Relaxed point defects in NaLi3Cs8As4Ge12 (R3)

Each is one defect in a periodic cell, named by the atoms that it adds and removes. Nearby atoms may have rearranged, and its site needn't be the most stable one. Unless it was free, the lattice is the bulk crystal's, which may come from another functional.

One Ge vacancy (As8Cs16Ge23Li6Na2, charge -4), relaxed in r2SCAN:
55
Lattice="-6.8552 -11.8736 0 -13.7104 0 0 0 -7.9157 -11.1996" pbc="T T T"
Cs -13.842 -15.724 -9.961
Cs -6.875 -15.923 -9.856
Cs -10.278 -9.968 -9.86
Ge -17.054 -13.892 -9.74
Cs -3.35 -9.568 -9.695
As -13.606 -7.89 -9.674
Ge -10.324 -13.915 -9.63
Ge -6.937 -7.903 -9.641
Cs -17.121 -17.789 -8.606
Cs -10.457 -17.672 -8.509
Cs -6.69 -12.097 -8.543
Cs -13.76 -11.796 -8.536
Li -17.423 -13.939 -7.089
Li -6.858 -7.961 -6.967
Li -10.105 -13.853 -6.901
Na -13.766 -6.423 -6.481
Ge -15.027 -15.027 -6.352
Ge -6.901 -5.354 -6.354
As -19.318 -15.542 -6.327
Ge -8.175 -15.516 -6.259
Ge -12.482 -15.048 -6.306
Ge -17.047 -11.351 -6.242
As -10.371 -11.255 -6.189
Ge -15.922 -9.061 -6.073
Ge -9.088 -9.118 -6.134
Ge -11.651 -9.03 -6.133
As -4.75 -9.271 -6.021
Cs -6.811 -12.315 -4.506
Cs -13.597 -11.942 -4.269
Cs -10.207 -5.984 -4.264
Cs -3.493 -5.98 -4.297
As -6.922 -3.933 -4.29
Ge -13.721 -4.336 -4.187
Ge -10.335 -9.876 -4.084
Ge -17.122 -10.07 -4.049
Cs -10.488 -2.157 -2.926
Cs -6.645 -8.159 -2.67
Cs -3.138 -2.173 -2.746
Cs -14.01 -7.868 -2.555
Li -13.683 -4.074 -1.604
Na -6.715 -4.069 -1.5
Li -17.109 -9.991 -1.42
Li -10.213 -9.992 -1.414
Ge -4.405 -5.424 -0.697
Ge -19.182 -11.268 -0.585
Ge -15.001 -11.295 -0.601
Ge -7.979 -11.248 -0.63
Ge -10.267 -7.466 -0.502
As -11.587 -5.332 -0.539
Ge -9.063 -5.261 -0.494
Ge -13.71 -1.631 -0.478
Ge -6.609 -1.426 -0.494
As -12.507 -10.993 -0.424
As -17.407 -7.81 -0.318
Ge -15.76 -4.596 -0.242

One Ge vacancy (As8Cs16Ge23Li6Na2, charge -3, atomic moments summing to 0.4 μB), loosely relaxed in r2SCAN:
55
Lattice="-6.8552 -11.8736 0 -13.7104 0 0 0 -7.9157 -11.1996" pbc="T T T"
Cs -6.734 -15.905 -9.917
Cs -13.742 -15.783 -9.929
Cs -10.292 -9.936 -9.869
Cs -3.378 -9.817 -9.783
Ge -17.017 -13.873 -9.65
As -13.653 -7.888 -9.658
Ge -10.315 -13.949 -9.608
Ge -6.927 -7.904 -9.632
Cs -17.098 -17.785 -8.578
Cs -10.38 -17.789 -8.521
Cs -13.719 -11.79 -8.508
Cs -6.829 -12.082 -8.446
Li -17.406 -13.94 -6.987
Li -6.85 -7.964 -6.975
Li -10.105 -13.878 -6.897
Na -13.766 -6.438 -6.488
Ge -15.008 -15.039 -6.356
Ge -6.885 -5.371 -6.353
As -19.309 -15.551 -6.299
Ge -8.165 -15.524 -6.278
Ge -12.462 -15.069 -6.311
Ge -17.047 -11.348 -6.187
As -10.378 -11.265 -6.195
Ge -15.912 -9.06 -6.088
Ge -9.08 -9.136 -6.146
Ge -11.641 -9.03 -6.146
As -4.739 -9.259 -6.041
Cs -6.803 -12.314 -4.494
Cs -13.628 -11.947 -4.274
Cs -10.202 -5.962 -4.276
As -6.907 -3.945 -4.298
Cs -3.462 -6.002 -4.206
Ge -13.739 -4.349 -4.186
Ge -10.336 -9.88 -4.095
Ge -17.125 -10.006 -4.032
Cs -10.485 -2.124 -2.92
Cs -6.76 -8.19 -2.787
Cs -3.167 -2.121 -2.826
Cs -13.794 -7.947 -2.646
Li -13.686 -3.994 -1.595
Na -6.818 -4.014 -1.534
Li -10.251 -9.987 -1.425
Li -17.207 -9.912 -1.366
Ge -19.252 -11.229 -0.576
Ge -15.027 -11.206 -0.557
Ge -8.052 -11.241 -0.594
Ge -10.256 -7.466 -0.5
As -11.607 -5.344 -0.506
Ge -4.551 -5.315 -0.55
Ge -9.11 -5.229 -0.477
Ge -13.703 -1.583 -0.502
Ge -6.716 -1.396 -0.515
As -12.517 -11.012 -0.433
As -17.099 -7.516 -0.44
Ge -15.77 -4.953 -0.411

Li in place of one As atom (As7Cs16Ge24Li7Na2, charge +1, atomic moments summing to 0.4 μB), loosely relaxed in r2SCAN:
56
Lattice="-6.8552 -11.8736 0 -13.7104 0 0 0 -7.9157 -11.1996" pbc="T T T"
Ge -10.284 -15.338 -11.146
Cs -6.735 -15.848 -9.911
Cs -3.392 -10.025 -9.881
Cs -10.279 -9.764 -9.928
Cs -13.704 -15.824 -9.813
As -13.713 -7.91 -9.745
Ge -17.04 -13.86 -9.58
Ge -6.923 -7.834 -9.575
Ge -10.23 -13.467 -9.374
Cs -3.474 -6.452 -8.569
Cs -13.838 -11.819 -8.487
Cs -17.072 -17.757 -8.439
Cs -6.759 -11.768 -8.395
Li -10.126 -15.267 -7.423
Li -17.25 -13.879 -6.942
Li -6.821 -7.885 -6.904
Na -13.506 -7.778 -6.884
Li -10.436 -12.487 -6.675
Ge -14.942 -15.069 -6.254
Ge -6.576 -5.227 -6.328
Ge -0.705 -4.966 -6.337
As -19.549 -15.035 -6.201
Ge -12.436 -14.72 -6.199
Ge -11.355 -9.798 -6.248
Ge -15.887 -9.233 -6.118
Ge -17.142 -11.404 -6.031
As -4.689 -9.225 -6.04
Ge -9.029 -9.12 -5.958
Ge -8.226 -14.417 -5.832
As -6.742 -3.881 -4.228
Cs -13.754 -11.844 -4.112
Cs -6.685 -11.727 -4.094
Cs -3.472 -6.029 -4.14
Cs -10.243 -5.778 -4.121
Ge -13.869 -3.913 -4.09
Ge -17.082 -9.901 -3.994
Ge -10.17 -9.829 -3.953
Cs -17.155 -13.784 -2.79
Cs -6.872 -7.92 -2.794
Cs -10.297 -13.757 -2.708
Cs -13.675 -7.925 -2.692
Na -6.859 -3.948 -1.454
Li -17.171 -9.822 -1.369
Li -13.647 -3.967 -1.382
Li -10.324 -9.802 -1.31
Ge -19.335 -11.102 -0.583
Ge -8.148 -11.129 -0.597
Ge -13.713 -1.425 -0.612
Ge -15.038 -11.073 -0.459
Ge -4.605 -5.271 -0.464
Ge -15.795 -5.224 -0.465
Ge -6.847 -1.338 -0.454
As -12.532 -11.019 -0.43
As -17.015 -7.397 -0.424
Ge -9.102 -5.26 -0.395
As -11.607 -5.314 -0.279

Ge in place of one Cs atom (As8Cs15Ge25Li6Na2, charge +2, atomic moments summing to 0.4 μB), loosely relaxed in r2SCAN:
56
Lattice="-6.8552 -11.8736 0 -13.7104 0 0 0 -7.9157 -11.1996" pbc="T T T"
Ge -12.222 -15.515 -10.526
Cs -3.312 -9.969 -9.786
As -13.776 -7.936 -9.823
Cs -6.553 -16.04 -9.727
Ge -17.097 -13.848 -9.589
Cs -10.458 -9.652 -9.599
Ge -6.826 -8.039 -9.548
Ge -10.447 -14.049 -9.443
Cs -16.538 -17.516 -8.705
Cs -13.843 -12.061 -8.42
Cs -6.808 -11.93 -8.265
Cs -3.459 -6.076 -8.281
Na -13.681 -7.933 -7.087
Li -17.247 -13.902 -6.962
Li -6.824 -7.947 -6.823
Li -10.324 -13.752 -6.636
Ge -14.995 -15.09 -6.288
Ge -12.481 -15.102 -6.277
Ge -6.85 -5.394 -6.245
Ge -8.216 -15.095 -6.105
Ge -17.159 -11.433 -6.095
As -4.75 -9.287 -6.052
Ge -15.964 -9.22 -6.06
Ge -13.735 -5.342 -6.079
As -19.422 -15.012 -6.029
As -10.159 -11.323 -5.998
Ge -11.511 -9.227 -5.982
Ge -8.986 -9.13 -5.989
Cs -10.262 -5.896 -4.545
Cs -13.652 -11.952 -4.363
Cs -6.857 -11.893 -4.236
Cs -3.517 -5.97 -4.186
As -6.91 -3.924 -4.209
Ge -17.169 -10.018 -4.001
Ge -13.809 -3.941 -4.001
Ge -10.23 -9.895 -3.925
Cs -17.24 -13.833 -2.92
Cs -6.765 -7.999 -2.869
Cs -13.89 -7.943 -2.824
Cs -3.448 -2.008 -2.788
Na -6.917 -4.023 -1.492
Li -10.405 -10.08 -1.352
Li -17.278 -9.778 -1.402
Li -13.933 -3.874 -1.439
Ge -15.069 -11.21 -0.663
Ge -8.171 -11.138 -0.654
Ge -10.068 -7.305 -0.674
Ge -13.724 -1.444 -0.673
Ge -19.355 -11.137 -0.648
As -17.057 -7.367 -0.465
Ge -15.915 -5.173 -0.473
Ge -6.844 -1.382 -0.47
As -11.782 -5.345 -0.412
Ge -4.739 -5.295 -0.42
As -12.688 -10.816 -0.248
Ge -9.319 -4.97 -0.14
